Relaxed point defects in Zn2HgMgSe4 (I-4)

Each is one defect in a periodic cell, named by the atoms that it adds and removes. Nearby atoms may have rearranged, and its site needn't be the most stable one. Unless it was free, the lattice is the bulk crystal's, which may come from another functional.

One Se vacancy (Hg8Mg8Se31Zn16), relaxed in r2SCAN+rVV10:
63
Lattice="-11.7296 0 0 0 -11.7296 0 17.5944 17.5944 11.5332" pbc="T T T"
Hg -3.032 -8.825 0.019
Zn -5.941 -5.948 0.049
Hg -8.754 -2.996 0.033
Hg -9.685 -9.673 0.813
Se -7.325 -7.441 1.344
Se -1.337 -7.277 1.428
Se 1.329 -4.466 1.48
Se -4.566 -4.448 1.465
Se -7.187 -1.393 1.451
Se -1.281 -1.383 1.462
Se -4.582 1.404 1.496
Mg 3.029 -5.894 2.788
Mg -2.918 0.037 2.849
Mg 2.934 0.113 2.753
Zn -5.912 3.032 2.818
Mg -2.939 -5.846 2.868
Zn -5.864 -2.904 2.871
Zn 0.051 -2.92 2.865
Zn -0.177 3.22 3.104
Se -1.486 -4.235 4.25
Se 1.545 -1.511 4.206
Se 4.353 -4.245 4.259
Se -4.325 -1.587 4.252
Se -1.451 1.581 4.294
Se 4.351 1.63 4.25
Se -4.332 4.241 4.272
Se 1.57 4.31 4.297
Zn -2.925 -2.931 5.745
Zn 2.946 -2.879 5.721
Hg 5.868 0.018 5.727
Hg 5.897 5.889 5.729
Zn 2.955 2.918 5.777
Zn 8.801 2.907 5.779
Hg 0.008 5.92 5.804
Hg 0.046 -0.054 5.868
Se 4.283 4.371 7.231
Se 10.137 4.361 7.236
Se 7.489 7.381 7.23
Se 1.606 7.451 7.248
Se 4.284 10.229 7.238
Se 7.509 1.446 7.268
Se 1.632 1.525 7.275
Se 10.12 10.195 7.262
Mg 5.896 2.916 8.608
Zn 2.94 5.896 8.603
Mg 11.733 2.946 8.664
Zn 8.9 5.95 8.661
Mg 11.66 8.757 8.749
Mg 5.954 8.875 8.66
Zn 2.965 11.725 8.664
Zn 8.757 11.613 8.765
Se 7.368 4.509 10.003
Se 13.17 4.579 10.035
Se 4.45 7.258 10.016
Se 13.151 10.418 10.046
Se 10.323 13.029 10.036
Se 4.484 13.058 10.055
Se 10.151 7.308 10.197
Se 7.417 10.205 10.248
Zn 5.715 5.662 11.256
Zn 11.671 5.926 11.441
Zn 5.955 11.681 11.453
Hg 14.636 14.642 11.505
